Relaxed structures: F-43m ZnTe(110) on P-3m1 CaMg2N2(0001)

4 cells of ZnTe(110) on 10 of CaMg2N2(0001), with [001] along [1-100]; the film is strained by +2.4% and +0.3% in the plane and −0.6% along its normal. The learned potential PET-MAD placed the film on the substrate, for up to three pairs of terminations. DFT then relaxed up to 6 Å on each side of the interface, with the rest of the substrate held and the rest of the film rigid, and the same atoms of each slab alone.

The interface (30 Ca, 60 Mg, 60 N, 36 Te and 36 Zn atoms), relaxed in r2SCAN+rVV10:
222
Lattice="0 6.1023 0 -17.6157 0 0 0 0 50.4" pbc="T T F"
Mg -15.854 1.019 7.056
Mg -12.331 1.019 7.056
Mg -8.808 1.019 7.056
Mg -5.285 1.019 7.056
Mg -1.761 1.019 7.056
Mg -14.092 4.07 7.056
Mg -10.569 4.07 7.056
Mg -7.046 4.07 7.056
Mg -3.523 4.07 7.056
Mg 0 4.07 7.056
N -14.092 2.035 7.647
N -10.569 2.035 7.647
N -7.046 2.035 7.647
N -3.522 2.035 7.647
N 0.001 2.035 7.647
N -15.853 5.086 7.647
N -12.33 5.086 7.647
N -8.807 5.086 7.647
N -5.284 5.086 7.647
N -1.761 5.086 7.647
Ca -17.609 0.004 9.249
Ca -14.086 0.004 9.249
Ca -10.563 0.004 9.249
Ca -7.04 0.004 9.249
Ca -3.517 0.004 9.249
Ca -15.847 3.055 9.249
Ca -12.324 3.055 9.249
Ca -8.801 3.055 9.249
Ca -5.278 3.055 9.249
Ca -1.755 3.055 9.249
N -15.853 1.017 10.875
N -12.33 1.017 10.875
N -8.807 1.017 10.875
N -5.284 1.017 10.875
N -1.761 1.017 10.875
N -14.092 4.068 10.875
N -10.568 4.068 10.875
N -7.045 4.068 10.875
N -3.522 4.068 10.875
N 0.001 4.068 10.875
Mg -14.092 2.034 11.42
Mg -10.569 2.034 11.42
Mg -7.046 2.034 11.42
Mg -3.522 2.034 11.42
Mg 0.001 2.034 11.42
Mg -15.853 5.085 11.42
Mg -12.33 5.085 11.42
Mg -8.807 5.085 11.42
Mg -5.284 5.085 11.42
Mg -1.761 5.085 11.42
Mg -15.854 1.017 13.109
Mg -12.331 1.017 13.109
Mg -8.808 1.017 13.109
Mg -5.285 1.017 13.109
Mg -1.762 1.017 13.109
Mg -14.093 4.068 13.109
Mg -10.569 4.068 13.109
Mg -7.046 4.068 13.109
Mg -3.523 4.068 13.109
Mg 0 4.068 13.109
N -14.093 2.034 13.668
N -10.569 2.034 13.668
N -7.046 2.034 13.668
N -3.523 2.034 13.668
N 0 2.034 13.668
N -15.854 5.085 13.668
N -12.331 5.085 13.668
N -8.808 5.085 13.668
N -5.285 5.085 13.668
N -1.762 5.085 13.668
Ca -14.093 0 15.284
Ca -10.569 0 15.284
Ca -7.046 0 15.284
Ca -3.523 0 15.284
Ca 0 0 15.284
Ca -15.854 3.051 15.284
Ca -12.331 3.051 15.284
Ca -8.808 3.051 15.284
Ca -5.285 3.051 15.284
Ca -1.762 3.051 15.284
N -15.854 1.017 16.901
N -12.331 1.017 16.901
N -8.808 1.017 16.901
N -5.285 1.017 16.901
N -1.762 1.017 16.901
N -14.093 4.068 16.901
N -10.569 4.068 16.901
N -7.046 4.068 16.901
N -3.523 4.068 16.901
N 0 4.068 16.901
Mg -14.093 2.034 17.459
Mg -10.569 2.034 17.459
Mg -7.046 2.034 17.459
Mg -3.523 2.034 17.459
Mg 0 2.034 17.459
Mg -15.854 5.085 17.459
Mg -12.331 5.085 17.459
Mg -8.808 5.085 17.459
Mg -5.285 5.085 17.459
Mg -1.762 5.085 17.459
Mg -15.854 0.98 19.147
Mg -12.319 1.014 19.156
Mg -8.805 1.024 19.156
Mg -5.288 1.024 19.156
Mg -1.774 1.014 19.156
Mg -14.073 4.067 19.167
Mg -10.553 4.073 19.152
Mg -7.046 4.069 19.157
Mg -3.539 4.073 19.152
Mg -0.019 4.067 19.167
N -17.595 2.034 19.73
N -14.113 2.034 19.73
N -10.585 2.042 19.697
N -7.046 2.038 19.688
N -3.507 2.043 19.696
N -12.343 5.079 19.719
N -8.811 5.092 19.684
N -5.281 5.092 19.684
N -1.75 5.079 19.719
N -15.854 5.046 19.759
Ca -15.854 2.944 21.244
Ca -7.046 0.004 21.317
Ca -14.055 0.111 21.313
Ca -0.037 0.111 21.314
Ca -12.18 3.002 21.349
Ca -1.912 3.002 21.348
Ca -10.535 6.1 21.328
Ca -3.557 6.1 21.328
Ca -8.777 3.026 21.369
Ca -5.316 3.026 21.369
N -15.854 1.051 22.722
N -12.368 1.029 22.788
N -8.816 0.998 22.821
N -5.275 0.999 22.821
N -1.724 1.03 22.787
N -10.552 4.045 22.888
N -7.046 4.035 22.889
N -3.54 4.045 22.889
Mg -8.778 5.088 23.514
Mg -5.313 5.088 23.514
Mg -10.552 1.983 23.608
Mg -7.046 1.981 23.559
Mg -3.538 1.984 23.607
Mg -12.165 5.162 23.633
Mg -1.926 5.162 23.632
Mg -17.612 1.931 23.697
Mg -14.096 1.93 23.698
Mg -15.853 5.25 23.684
N -14.047 4.091 23.788
N -0.044 4.092 23.789
Zn -14.028 4.473 25.691
Zn -0.064 4.479 25.691
Te -11.375 0.378 26.133
Te -2.7 0.379 26.135
Te -7.037 0.341 26.157
Te -15.848 0.403 26.235
Zn -9.254 5.291 26.849
Zn -4.82 5.29 26.847
Te -13.681 3.391 28.141
Te -0.394 3.391 28.142
Zn -11.578 1.815 28.294
Zn -2.497 1.815 28.297
Zn -7.037 1.825 28.355
Zn -15.845 1.862 28.397
Te -9.272 3.244 28.374
Te -4.802 3.244 28.374
Te -11.463 0.279 30.436
Te -2.611 0.278 30.437
Zn -13.652 4.867 30.373
Zn -0.422 4.867 30.374
Te -15.845 0.269 30.464
Te -7.037 0.25 30.461
Zn -9.26 4.886 30.453
Zn -4.814 4.886 30.453
Zn -15.845 1.834 32.566
Zn -11.441 1.834 32.566
Zn -7.037 1.834 32.566
Zn -2.633 1.834 32.566
Te -13.643 3.334 32.566
Te -9.239 3.334 32.566
Te -4.835 3.334 32.566
Te -0.431 3.334 32.566
Te -15.845 0.282 34.704
Te -11.441 0.282 34.704
Te -7.037 0.282 34.704
Te -2.633 0.282 34.704
Zn -13.643 4.886 34.705
Zn -9.239 4.886 34.705
Zn -4.835 4.886 34.705
Zn -0.431 4.886 34.705
Zn -15.845 1.834 36.843
Zn -11.441 1.834 36.843
Zn -7.037 1.834 36.843
Zn -2.633 1.834 36.843
Te -13.643 3.334 36.843
Te -9.239 3.334 36.843
Te -4.835 3.334 36.843
Te -0.431 3.334 36.843
Te -15.844 0.296 38.993
Te -11.441 0.296 38.993
Te -7.037 0.296 38.993
Te -2.633 0.296 38.993
Zn -13.642 4.896 38.955
Zn -9.238 4.896 38.955
Zn -4.834 4.896 38.955
Zn -0.43 4.896 38.955
Te -13.645 3.328 41.093
Te -9.241 3.328 41.093
Te -4.838 3.328 41.093
Te -0.434 3.328 41.093
Zn -15.846 1.827 41.177
Zn -11.442 1.827 41.177
Zn -7.038 1.827 41.177
Zn -2.635 1.827 41.177
Zn -13.647 5.353 42.711
Zn -9.243 5.353 42.711
Zn -4.839 5.353 42.711
Zn -0.435 5.353 42.711
Te -15.847 0.442 43.415
Te -11.443 0.442 43.415
Te -7.039 0.442 43.415
Te -2.635 0.442 43.415

The strained slab of F-43m ZnTe(110) alone (36 Te and 36 Zn atoms), relaxed in r2SCAN+rVV10:
72
Lattice="0 6.1023 0 -17.6157 0 0 0 0 30.72" pbc="T T F"
Te -15.847 0.408 6.649
Te -11.445 0.407 6.65
Te -7.042 0.407 6.651
Te -2.635 0.407 6.652
Zn -13.648 5.324 7.353
Zn -9.245 5.324 7.355
Zn -4.84 5.327 7.356
Zn -0.434 5.325 7.356
Zn -15.845 1.797 8.884
Zn -11.442 1.797 8.885
Zn -7.037 1.798 8.886
Zn -2.633 1.798 8.886
Te -13.645 3.299 8.97
Te -9.242 3.298 8.972
Te -4.837 3.3 8.972
Te -0.433 3.299 8.972
Te -15.845 0.27 11.071
Te -11.441 0.268 11.072
Te -7.037 0.268 11.073
Te -2.631 0.268 11.073
Zn -13.642 4.868 11.107
Zn -9.238 4.868 11.107
Zn -4.833 4.869 11.108
Zn -0.429 4.868 11.108
Zn -15.843 1.805 13.221
Zn -11.439 1.805 13.221
Zn -7.035 1.805 13.221
Zn -2.632 1.805 13.221
Te -13.642 3.304 13.221
Te -9.238 3.304 13.221
Te -4.834 3.304 13.221
Te -0.43 3.304 13.221
Te -15.844 0.253 15.36
Te -11.44 0.253 15.36
Te -7.036 0.253 15.36
Te -2.632 0.253 15.36
Zn -13.641 4.856 15.36
Zn -9.238 4.856 15.36
Zn -4.833 4.856 15.36
Zn -0.43 4.856 15.36
Zn -15.843 1.805 17.499
Zn -11.439 1.805 17.499
Zn -7.035 1.805 17.499
Zn -2.632 1.805 17.499
Te -13.642 3.304 17.499
Te -9.238 3.304 17.499
Te -4.834 3.304 17.499
Te -0.43 3.304 17.499
Te -15.843 0.266 19.648
Te -11.439 0.266 19.648
Te -7.035 0.266 19.648
Te -2.631 0.266 19.648
Zn -13.64 4.867 19.611
Zn -9.236 4.867 19.611
Zn -4.832 4.867 19.611
Zn -0.428 4.867 19.611
Te -13.644 3.299 21.749
Te -9.24 3.299 21.749
Te -4.836 3.299 21.749
Te -0.432 3.299 21.749
Zn -15.845 1.798 21.833
Zn -11.441 1.798 21.833
Zn -7.037 1.798 21.833
Zn -2.633 1.798 21.833
Zn -13.646 5.324 23.366
Zn -9.241 5.324 23.366
Zn -4.838 5.324 23.366
Zn -0.434 5.324 23.366
Te -15.846 0.413 24.07
Te -11.442 0.413 24.07
Te -7.038 0.413 24.07
Te -2.634 0.413 24.07
